Relaxed structures: Fm-3m SrF2(111) on C2/m As2Te3(001)

4 cells of SrF2(111) on 2 of As2Te3(001), with [10-1] along [010]; the film is strained by +3.6% and −1.5% in the plane and −0.8% along its normal. The learned potential PET-MAD placed the film on the substrate, for up to three pairs of terminations. DFT then relaxed up to 6 Å on each side of the interface, with the rest of the substrate held and the rest of the film rigid, and the same atoms of each slab alone.

The interface (24 As, 48 F, 24 Sr and 36 Te atoms), relaxed in r2SCAN+rVV10:
132
Lattice="4.0217 0 0 0 14.6534 0 0 0 64" pbc="T T F"
As 2.025 6.978 7.573
As 0.015 14.304 7.573
Te 0.003 2.103 8.42
Te 2.014 9.429 8.42
Te 0.014 5.908 9.01
Te 2.025 13.234 9.01
As 2.007 1.299 10.389
As 4.018 8.626 10.389
Te 2.012 3.805 11.486
Te 0.001 11.132 11.486
Te 4.02 0.297 12.142
Te 2.009 7.623 12.142
As 0 2.824 13.238
As 2.011 10.151 13.238
Te 0 5.442 14.698
Te 2.011 12.769 14.698
Te 2.011 1.92 15.169
Te 0 9.246 15.169
As 2.011 4.353 16.196
As 0 11.679 16.196
As 0 0.545 17.45
As 2.011 7.871 17.45
Te 0 2.978 18.476
Te 2.011 10.305 18.476
Te 0 6.782 18.948
Te 2.011 14.108 18.948
As 2.011 2.074 20.407
As 0 9.4 20.407
Te 2.011 4.606 21.493
Te 0 11.932 21.493
Te 0 1.101 22.143
Te 2.011 8.428 22.143
As 0 3.634 23.228
As 2.011 10.96 23.228
Te 0 6.252 24.688
Te 2.011 13.579 24.688
Te 2.011 2.729 25.159
Te 0 10.056 25.159
As 2.011 5.162 26.186
As 0 12.489 26.186
As 0 1.354 27.439
As 2.011 8.681 27.439
Te 0 3.788 28.466
Te 2.011 11.114 28.466
Te 2.011 0.265 28.937
Te 0 7.591 28.937
As 2.011 2.883 30.397
As 0 10.21 30.397
Te 2.017 5.389 31.502
Te 4.015 12.699 31.58
Te 4.021 1.877 32.122
Te 2.01 9.217 32.112
As 0 4.371 33.22
As 2.006 11.666 33.302
Te 0.005 7.106 34.359
Te 1.999 14.342 34.723
Te 2.02 3.64 35.204
Te 4.012 10.795 35.236
As 2.019 6.141 35.881
As 4.009 13.229 36.151
F 3.964 1.051 38.314
F 3.964 8.352 38.339
F 1.959 12.045 38.253
F 1.947 4.691 38.43
Sr 3.961 3.457 39.128
Sr 3.967 10.79 39.084
Sr 1.955 14.48 39.108
Sr 1.952 7.16 39.157
F 1.951 2.216 39.945
F 1.955 9.591 39.927
F 3.966 13.221 39.916
F 3.962 5.911 39.954
F 3.963 3.502 41.58
F 1.952 7.186 41.601
F 3.965 10.836 41.56
F 1.954 14.491 41.567
Sr 1.953 2.268 42.407
Sr 3.964 5.933 42.409
Sr 1.954 9.604 42.404
Sr 3.964 13.256 42.395
F 3.964 1.034 43.213
F 1.953 4.697 43.213
F 3.964 8.361 43.213
F 1.953 12.024 43.213
F 1.953 2.285 44.884
F 3.964 5.948 44.884
F 1.953 9.612 44.884
F 3.964 13.275 44.884
Sr 3.964 1.049 45.703
Sr 1.953 4.712 45.703
Sr 3.964 8.375 45.703
Sr 1.953 12.039 45.703
F 3.964 3.476 46.521
F 1.953 7.14 46.521
F 3.964 10.803 46.521
F 1.953 14.466 46.521
F 3.964 1.064 48.192
F 1.953 4.727 48.192
F 3.964 8.391 48.192
F 1.953 12.054 48.192
Sr 3.964 3.491 49.01
Sr 1.953 7.154 49.01
Sr 3.964 10.817 49.01
Sr 1.953 14.481 49.01
F 1.953 2.255 49.828
F 3.964 5.919 49.828
F 1.953 9.582 49.828
F 3.964 13.245 49.828
F 3.964 3.506 51.499
F 1.953 7.17 51.499
F 3.964 10.833 51.499
F 1.953 14.496 51.499
Sr 1.951 2.272 52.32
Sr 3.962 5.935 52.32
Sr 1.951 9.598 52.32
Sr 3.962 13.262 52.32
F 3.965 1.035 53.145
F 1.954 4.698 53.145
F 3.965 8.362 53.145
F 1.954 12.025 53.145
F 1.958 2.304 54.787
F 3.969 5.967 54.787
F 1.958 9.631 54.787
F 3.969 13.294 54.787
Sr 3.967 1.069 55.608
Sr 1.956 4.732 55.608
Sr 3.967 8.395 55.608
Sr 1.956 12.059 55.608
F 3.969 3.515 56.405
F 1.958 7.178 56.405
F 3.969 10.842 56.405
F 1.958 14.505 56.405

The strained slab of Fm-3m SrF2(111) alone (48 F and 24 Sr atoms), relaxed in r2SCAN+rVV10:
72
Lattice="4.0217 0 0 0 14.6534 0 0 0 32" pbc="T T F"
F 3.967 1.018 6.954
F 1.958 4.683 6.951
F 3.968 8.347 6.952
F 1.956 12.011 6.951
Sr 3.966 3.469 7.748
Sr 1.956 7.131 7.746
Sr 3.965 10.796 7.749
Sr 1.955 14.458 7.75
F 1.957 2.231 8.57
F 3.968 5.894 8.571
F 1.956 9.556 8.571
F 3.966 13.221 8.571
F 3.966 3.5 10.211
F 1.954 7.164 10.21
F 3.966 10.828 10.211
F 1.955 14.49 10.212
Sr 1.952 2.265 11.037
Sr 3.963 5.927 11.037
Sr 1.953 9.59 11.037
Sr 3.962 13.255 11.038
F 3.964 1.03 11.858
F 1.953 4.693 11.858
F 3.964 8.357 11.858
F 1.953 12.02 11.858
F 1.953 2.281 13.529
F 3.964 5.944 13.529
F 1.953 9.608 13.529
F 3.964 13.271 13.529
Sr 3.964 1.044 14.348
Sr 1.953 4.708 14.348
Sr 3.964 8.371 14.348
Sr 1.953 12.034 14.348
F 3.964 3.472 15.165
F 1.953 7.136 15.165
F 3.964 10.799 15.165
F 1.953 14.462 15.165
F 3.964 1.06 16.837
F 1.953 4.723 16.837
F 3.964 8.387 16.837
F 1.953 12.05 16.837
Sr 3.964 3.487 17.655
Sr 1.953 7.15 17.655
Sr 3.964 10.813 17.655
Sr 1.953 14.477 17.655
F 1.953 2.251 18.473
F 3.964 5.915 18.473
F 1.953 9.578 18.473
F 3.964 13.241 18.473
F 3.964 3.502 20.144
F 1.953 7.165 20.144
F 3.964 10.829 20.144
F 1.953 14.492 20.144
Sr 1.951 2.268 20.965
Sr 3.962 5.931 20.965
Sr 1.951 9.594 20.965
Sr 3.962 13.258 20.965
F 3.965 1.031 21.789
F 1.954 4.694 21.789
F 3.965 8.358 21.789
F 1.954 12.021 21.789
F 1.958 2.3 23.431
F 3.968 5.963 23.431
F 1.958 9.627 23.431
F 3.968 13.29 23.431
Sr 3.967 1.065 24.253
Sr 1.956 4.728 24.253
Sr 3.967 8.391 24.253
Sr 1.956 12.055 24.253
F 3.969 3.511 25.049
F 1.958 7.174 25.049
F 3.969 10.838 25.049
F 1.958 14.501 25.049
